Relaxed structures from a DFT study of C2H2 adsorbed on Ru(0001), with a quarter layer of O in hcp hollows (2×2)

They can include metastable forms and reference structures, such as a clean host or a free molecule. Learned potentials proposed many of the starting structures, and made any amorphous part.

A slab (C2H2O4Ru64), relaxed in rev-vdW-DF2 with the first 32 atoms held:
72
Lattice="10.8452 0 0 -5.4226 9.3922 0 0 0 28.1484" pbc="T T F"
Ru 0 1.565 5.027
Ru 2.711 1.565 5.027
Ru 5.423 1.565 5.027
Ru 8.134 1.565 5.027
Ru -1.356 3.914 5.027
Ru 1.356 3.914 5.027
Ru 4.066 3.914 5.027
Ru 6.779 3.914 5.027
Ru -2.711 6.262 5.027
Ru 0 6.262 5.027
Ru 2.711 6.262 5.027
Ru 5.423 6.262 5.027
Ru -4.066 8.609 5.027
Ru -1.356 8.609 5.027
Ru 1.356 8.609 5.027
Ru 4.066 8.609 5.027
Ru 1.356 0.783 7.164
Ru 4.066 0.783 7.164
Ru 6.779 0.783 7.164
Ru 9.49 0.783 7.164
Ru 0 3.131 7.164
Ru 2.711 3.131 7.164
Ru 5.423 3.131 7.164
Ru 8.134 3.131 7.164
Ru -1.356 5.479 7.164
Ru 1.356 5.479 7.164
Ru 4.066 5.479 7.164
Ru 6.779 5.479 7.164
Ru -2.711 7.827 7.164
Ru 0 7.827 7.164
Ru 2.711 7.827 7.164
Ru 5.423 7.827 7.164
Ru 5.441 1.572 9.246
Ru -2.707 6.243 9.246
Ru 2.725 1.535 9.318
Ru 8.141 1.534 9.314
Ru -0.004 1.568 9.263
Ru -1.325 3.924 9.314
Ru 1.334 3.925 9.316
Ru 4.092 3.918 9.32
Ru 6.75 3.93 9.313
Ru 0.004 6.238 9.313
Ru 5.432 6.238 9.32
Ru 2.716 6.259 9.262
Ru -4.034 8.614 9.318
Ru -1.374 8.621 9.312
Ru 1.378 8.618 9.314
Ru 4.046 8.622 9.316
Ru 8.13 3.134 11.322
Ru 2.706 3.151 11.335
Ru -0.002 7.828 11.331
Ru 5.402 7.822 11.335
Ru 6.847 0.74 11.415
Ru 9.407 0.744 11.419
Ru -0.007 3.222 11.419
Ru 5.418 3.217 11.42
Ru -1.284 5.441 11.415
Ru 1.269 5.437 11.418
Ru 4.148 5.432 11.416
Ru 6.702 5.44 11.419
Ru 2.704 7.923 11.419
Ru 1.393 0.762 11.502
Ru 4.021 0.77 11.476
Ru -2.724 7.874 11.476
O 2.711 6.262 12.548
O -0.11 1.629 12.598
O 5.516 1.609 12.596
O -2.702 6.16 12.596
C 2.822 0.739 13.132
C -3.295 8.928 13.133
H 2.896 1.45 13.966
H -3.874 8.508 13.967

A slab (C2H2O4Ru64), relaxed in vdW-DF2 with the first 32 atoms held:
72
Lattice="11.1785 0 0 -5.5893 9.6809 0 0 0 29.0136" pbc="T T F"
Ru 0 1.613 5.181
Ru 2.795 1.613 5.181
Ru 5.589 1.613 5.181
Ru 8.384 1.613 5.181
Ru -1.398 4.034 5.181
Ru 1.398 4.034 5.181
Ru 4.191 4.034 5.181
Ru 6.987 4.034 5.181
Ru -2.795 6.455 5.181
Ru 0 6.455 5.181
Ru 2.795 6.455 5.181
Ru 5.589 6.455 5.181
Ru -4.191 8.874 5.181
Ru -1.398 8.874 5.181
Ru 1.398 8.874 5.181
Ru 4.191 8.874 5.181
Ru 1.398 0.807 7.384
Ru 4.191 0.807 7.384
Ru 6.987 0.807 7.384
Ru 9.782 0.807 7.384
Ru 0 3.227 7.384
Ru 2.795 3.227 7.384
Ru 5.589 3.227 7.384
Ru 8.384 3.227 7.384
Ru -1.398 5.647 7.384
Ru 1.398 5.647 7.384
Ru 4.191 5.647 7.384
Ru 6.987 5.647 7.384
Ru -2.795 8.068 7.384
Ru 0 8.068 7.384
Ru 2.795 8.068 7.384
Ru 5.589 8.068 7.384
Ru -0.002 1.615 9.546
Ru 5.609 1.619 9.524
Ru -2.789 6.434 9.524
Ru 2.798 6.452 9.537
Ru 2.811 1.576 9.61
Ru 8.392 1.575 9.602
Ru -1.36 4.046 9.602
Ru 4.223 4.042 9.607
Ru 1.369 4.051 9.603
Ru 6.953 4.053 9.599
Ru 0.005 6.425 9.604
Ru 5.598 6.423 9.607
Ru -4.151 8.879 9.61
Ru -1.42 8.888 9.597
Ru 1.425 8.885 9.604
Ru 4.163 8.891 9.604
Ru 8.379 3.23 11.657
Ru 2.788 3.256 11.668
Ru -0.003 8.069 11.67
Ru 5.561 8.059 11.668
Ru 4.134 0.793 11.838
Ru 7.07 0.757 11.771
Ru 9.687 0.759 11.774
Ru -0.006 3.333 11.774
Ru 5.585 3.329 11.773
Ru -1.312 5.6 11.771
Ru 1.296 5.598 11.775
Ru 4.287 5.592 11.77
Ru 6.896 5.6 11.773
Ru -2.812 8.125 11.838
Ru 2.786 8.18 11.775
Ru 1.454 0.774 11.86
O -0.107 1.675 12.941
O 5.692 1.665 12.943
O -2.787 6.339 12.943
O 2.794 6.454 12.891
C 2.949 0.705 13.555
C -3.327 9.195 13.555
H 3.029 1.412 14.379
H -3.898 8.773 14.38

A slab (C2H2O4Ru64), relaxed in RPBE with the first 32 atoms held:
72
Lattice="10.939 0 0 -5.4695 9.4735 0 0 0 28.392" pbc="T T F"
Ru 0 1.579 5.07
Ru 2.735 1.579 5.07
Ru 5.47 1.579 5.07
Ru 8.204 1.579 5.07
Ru -1.368 3.947 5.07
Ru 1.368 3.947 5.07
Ru 4.102 3.947 5.07
Ru 6.837 3.947 5.07
Ru -2.735 6.316 5.07
Ru 0 6.316 5.07
Ru 2.735 6.316 5.07
Ru 5.469 6.316 5.07
Ru -4.102 8.684 5.07
Ru -1.368 8.684 5.07
Ru 1.368 8.684 5.07
Ru 4.102 8.684 5.07
Ru 1.368 0.79 7.226
Ru 4.102 0.79 7.226
Ru 6.837 0.79 7.226
Ru 9.572 0.79 7.226
Ru 0 3.158 7.226
Ru 2.735 3.158 7.226
Ru 5.469 3.158 7.226
Ru 8.204 3.158 7.226
Ru -1.368 5.526 7.226
Ru 1.368 5.526 7.226
Ru 4.102 5.526 7.226
Ru 6.837 5.526 7.226
Ru -2.735 7.895 7.226
Ru 0 7.895 7.226
Ru 2.735 7.895 7.226
Ru 5.47 7.895 7.226
Ru -0.003 1.581 9.339
Ru 5.488 1.585 9.322
Ru -2.731 6.297 9.322
Ru 2.739 6.314 9.336
Ru 2.749 1.544 9.403
Ru 8.211 1.544 9.395
Ru -1.333 3.959 9.395
Ru 1.343 3.961 9.398
Ru 4.13 3.953 9.402
Ru 6.806 3.965 9.394
Ru 0.004 6.289 9.396
Ru 5.479 6.289 9.402
Ru -4.065 8.69 9.403
Ru -1.39 8.698 9.396
Ru 1.393 8.694 9.396
Ru 4.078 8.698 9.398
Ru 2.729 3.18 11.425
Ru 8.2 3.161 11.411
Ru -0.002 7.896 11.422
Ru 5.448 7.889 11.425
Ru 6.908 0.747 11.512
Ru 9.487 0.75 11.516
Ru 5.467 3.246 11.516
Ru -0.008 3.251 11.516
Ru -1.295 5.486 11.512
Ru 1.279 5.483 11.515
Ru 4.185 5.479 11.513
Ru 6.759 5.485 11.515
Ru 2.728 7.993 11.516
Ru 1.406 0.767 11.618
Ru 4.053 0.779 11.585
Ru -2.751 7.943 11.585
O -0.121 1.649 12.708
O 5.572 1.627 12.705
O -2.724 6.203 12.704
O 2.734 6.316 12.657
C 2.851 0.739 13.249
C -3.315 9.004 13.249
H 2.925 1.443 14.086
H -3.888 8.588 14.087
